Relaxed point defects in Sc5Zr3N8 (R-3m)

Each is one defect in a periodic cell, named by the atoms that it adds and removes. Nearby atoms may have rearranged, and its site needn't be the most stable one. Unless it was free, the lattice is the bulk crystal's, which may come from another functional.

One interstitial N atom (N33Sc20Zr12), relaxed in r2SCAN with the lattice free:
65
Lattice="6.3963 3.6932 -5.222 6.3963 -3.6933 5.222 0 -7.5218 -5.3177" pbc="T T T"
N 7.993 -6.566 -6.619
N 6.365 -3.766 -6.607
Sc 6.384 -7.501 -5.324
Zr 4.754 -4.678 -5.33
Zr 7.979 -4.699 -5.301
Zr 6.407 -1.872 -5.262
Sc 3.19 -1.737 -5.112
N 1.596 -8.43 -4.015
N 4.785 -8.43 -4.015
N 3.19 -5.618 -4.017
N 6.378 -5.613 -4.009
N 9.586 -5.641 -3.978
N 7.989 -2.831 -3.984
N 4.831 -2.8 -3.917
N 6.393 -0.02 -3.943
Sc 3.19 -9.341 -2.704
Sc 8.008 -6.556 -2.673
Sc 11.165 -6.556 -2.673
Sc 1.589 -6.54 -2.697
Sc 4.791 -6.54 -2.697
Sc 6.384 -3.742 -2.667
Sc 9.586 -3.726 -2.662
Sc 8.002 -0.931 -2.651
Sc 3.19 1.659 -2.714
Sc 3.19 -3.73 -2.63
Sc 4.833 -0.963 -2.606
Sc 6.402 1.847 -2.632
N 9.586 -7.993 -1.767
N 4.784 -10.259 -1.397
N 3.19 -7.474 -1.377
N 6.412 -7.459 -1.385
N 1.594 -4.668 -1.354
N 4.787 -4.668 -1.354
N 7.944 -4.594 -1.34
N 11.229 -4.594 -1.34
N 3.19 -1.859 -1.338
N 6.389 -1.866 -1.33
N 9.586 -1.854 -1.34
N 4.818 0.877 -1.301
N 9.586 -6.93 -1.021
Sc 6.392 -11.194 -0.102
Zr 4.798 -8.392 -0.079
Zr 8.023 -8.371 -0.108
Sc 3.19 -5.6 -0.059
Zr 7.951 -2.764 -0.06
Zr 11.222 -2.764 -0.06
Zr 6.37 -5.565 -0.04
Zr 1.61 -2.796 -0.015
Zr 4.771 -2.796 -0.015
Zr 3.19 -0.025 -0.005
Zr 9.586 0.011 -0.023
N 6.399 -9.306 1.213
N 4.788 -6.524 1.239
N 7.957 -0.938 1.228
N 11.216 -0.938 1.228
N 7.946 -6.494 1.305
N 3.19 -3.711 1.28
N 6.384 -3.713 1.279
N 9.586 -3.699 1.262
Sc 6.392 -7.436 2.555
Sc 7.943 -4.656 2.616
Sc 4.775 -4.624 2.571
Sc 6.374 -1.846 2.59
N 6.387 -5.559 3.892
N 7.959 -2.817 3.921
